Relaxed crystal structures

ZrTc2Ga (Fm-3m), relaxed in r2SCAN:
{"group": "Fm-3m", "cell": {"a": 6.33}, "sites": [["Zr", "4a", 0, 0, 0], ["Ga", "4b", 0.5, 0.5, 0.5], ["Tc", "8c", 0.25, 0.25, 0.25]]}

Ru2ZrGa (Fm-3m), relaxed in r2SCAN:
{"group": "Fm-3m", "cell": {"a": 6.263}, "sites": [["Zr", "4a", 0, 0, 0], ["Ga", "4b", 0.5, 0.5, 0.5], ["Ru", "8c", 0.25, 0.25, 0.25]]}

Ru2ZrGa (Fm-3m), relaxed in PBEsol:
{"group": "Fm-3m", "cell": {"a": 6.222}, "sites": [["Zr", "4a", 0, 0, 0], ["Ga", "4b", 0.5, 0.5, 0.5], ["Ru", "8c", 0.25, 0.25, 0.25]]}

Rh2ZrGa (Fm-3m), relaxed in r2SCAN:
{"group": "Fm-3m", "cell": {"a": 6.293}, "sites": [["Zr", "4a", 0, 0, 0], ["Ga", "4b", 0.5, 0.5, 0.5], ["Rh", "8c", 0.25, 0.25, 0.25]]}

ZrTcGa (Imma), relaxed in r2SCAN:
{"group": "Imma", "cell": {"a": 5.285, "b": 5.213, "c": 7.314}, "sites": [["Zr", "4e", 0, 0.25, 0.6333], ["Tc", "4a", 0, 0, 0], ["Ga", "4c", 0.25, 0.25, 0.25]]}

ZrRh3Ga2 (P-3m1), relaxed in r2SCAN:
{"group": "P-3m1", "cell": {"a": 4.371, "c": 5.409}, "sites": [["Zr", "1a", 0, 0, 0], ["Rh", "1b", 0, 0, 0.5], ["Rh", "2d", "1/3", "2/3", 0.201], ["Ga", "2d", "1/3", "2/3", 0.6781]]}

ZrGa5 (Cmmm), relaxed in r2SCAN:
{"group": "Cmmm", "cell": {"a": 13.349, "b": 4.016, "c": 3.876}, "sites": [["Zr", "2a", 0, 0, 0], ["Ga", "2c", 0.5, 0, 0.5], ["Ga", "4g", 0.3416, 0, 0], ["Ga", "4h", 0.1747, 0, 0.5]]}
